Relaxed structures from a DFT study of these cases:
- the reaction Ru(dmbd)(CO)3 → Ru(dmbd)(CO)2* + CO (Ru(dmbd)(CO)3 = tricarbonyl(2,3-dimethylbutadiene)ruthenium) on amorphous TiO2 with 4.1 OH per nm²
- the reaction O-H* + Ru(dmbd)(CO)3 → O-Ru(CO)3(dmbd·H)* (Ru(dmbd)(CO)3 = tricarbonyl(2,3-dimethylbutadiene)ruthenium) on amorphous TiO2 with 4.1 OH per nm²
- tricarbonyl(2,3-dimethylbutadiene)ruthenium adsorbed on amorphous TiO2 with 4.1 OH per nm²

They can include metastable forms and reference structures, such as a clean host or a free molecule. Learned potentials proposed many of the starting structures, and made any amorphous part.

A slab (C8H16O77RuTi36), relaxed in r2SCAN+rVV10 with the first 47 atoms held:
138
Lattice="13 0 0 -6.5 11.2583 0 0 0 32.5" pbc="T T F"
O 7.145 3.862 6
O -3.152 5.491 6.403
O 4.19 3.112 6.476
O 3.922 0.177 6.751
Ti 8.773 4.061 6.781
O -2.293 8.465 6.923
O 9.6 2.466 7.042
Ti 5.65 3.967 7.07
Ti -2.344 6.75 7.476
Ti 3.905 1.723 7.724
O 5.365 5.664 7.66
Ti -2.189 10.043 7.885
O -0.652 6.258 7.987
Ti 9.406 1.253 8.396
O 8.118 4.448 8.43
O 4.618 8.38 8.356
O 4.009 11.092 8.418
O 5.609 2.754 8.466
O 7.615 0.843 8.588
O 2.293 1.978 8.579
O -0.467 9.516 8.633
O -3.709 9.711 8.83
Ti 5.281 6.845 9.042
O 4.681 0.531 9.054
O -3.212 6.684 9.059
O 7.301 7.459 9.077
O 1.489 4.777 9.332
O 6.505 10.214 9.358
Ti 4.756 9.804 9.48
Ti 6.247 1.338 9.596
Ti 8.244 5.801 9.605
Ti 0.101 5.889 9.558
Ti -5.105 9.102 9.731
O 9.809 2.031 9.945
O 3.756 6.204 9.909
Ti 1.299 1.832 10.098
Ti 0.307 9.35 10.187
O 2.165 9.78 10.227
O -0.526 1.768 10.281
O 6.402 5.481 10.282
O 0.693 7.411 10.531
Ti 2.87 4.807 10.566
O -1.097 5.112 10.661
O 4.293 3.589 10.766
O 5.373 8.192 10.752
O -0.17 11.157 10.923
O 1.778 0.325 10.963
O 6.777 2.566 11.069
Ti 10.99 1.43 11.202
O 8.903 5.047 11.157
O 1.808 3.081 11.339
O -1.383 8.982 11.266
O 4.394 10.721 11.292
Ti 5.809 4.256 11.445
O -4.374 8.746 11.419
Ti -2.453 4.954 11.84
Ti 2.655 10.139 11.957
O 8.756 0.726 12.15
O 10.687 3.065 12.148
O 1.959 5.517 12.101
Ti 1.513 7.294 12.29
Ti -2.829 8.572 12.331
O 4.691 5.568 12.382
Ti 5.073 7.485 12.358
O 3.117 8.123 12.35
O 0.928 9.358 12.435
O -2.436 6.763 12.543
Ti -0.758 10.43 12.61
Ti 2.134 0.072 12.726
Ti 7.443 1.851 12.687
O -2.701 10.611 12.728
O 6.809 6.981 12.956
O 11.894 1.202 13.072
Ti 1.86 3.384 13.213
O 6.36 3.864 13.311
O 6.259 0.736 13.475
O 5.404 8.912 13.519
O -5.667 10.311 13.498
O 2.105 1.63 13.58
O -2.222 4.753 13.799
Ti -1.461 3 13.884
O 0.25 3.687 13.948
O 0.5 6.889 13.863
O -1.186 9.127 13.934
Ti 5.393 10.784 13.86
H 0.259 5.954 13.974
Ti 7.303 8.344 14
O 3.461 10.491 14.005
O -3.787 8.175 14.055
O 8.383 2.562 14.151
O 3.253 3.992 14.213
Ti 4.781 4.919 14.211
Ti -2.946 6.435 14.438
O 4.377 6.634 14.704
H 7.092 0.349 15.021
O 8.515 5.593 14.986
Ti 7.5 4.123 15.068
Ti -0.394 8.239 15.259
O 10.783 2.419 15.391
O 1.372 8.853 15.41
O -1.635 6.866 15.562
Ti 2.706 10.017 15.625
O 5.799 11.121 15.576
O 7.834 0.311 15.653
O 5.88 4.591 15.691
O 6.765 8.028 15.679
Ti 9.075 1.846 15.814
H -6.274 11.055 15.875
O -4.445 10.948 15.974
Ti 5.046 7.561 16.147
O 3.965 8.974 16.42
O 8.19 3.175 16.556
C -3.706 10.391 16.689
O 9.847 0.307 16.811
O -0.834 9.219 16.805
H 10.818 0.268 16.855
H -0.176 9.874 17.064
H 5.473 5.701 17.602
O 5.019 6.554 17.631
C -3.498 7.917 17.937
O 8.91 6.93 17.987
Ru -2.668 9.615 17.999
H 6.484 0.607 18.259
H 3.018 1.8 18.324
H 4.782 1.863 18.261
C 3.93 1.575 18.877
H 0.725 10.415 18.98
C -0.004 11.214 19.136
H -4.691 11.147 19.215
C 3.953 0.132 19.285
C -3.774 10.636 19.492
C -1.354 10.644 19.471
H 3.936 2.214 19.767
H -0.587 8.661 19.801
C -1.487 9.266 19.844
H 6.869 0.553 19.972
H -3.885 10.039 20.392
H -2.185 8.974 20.618
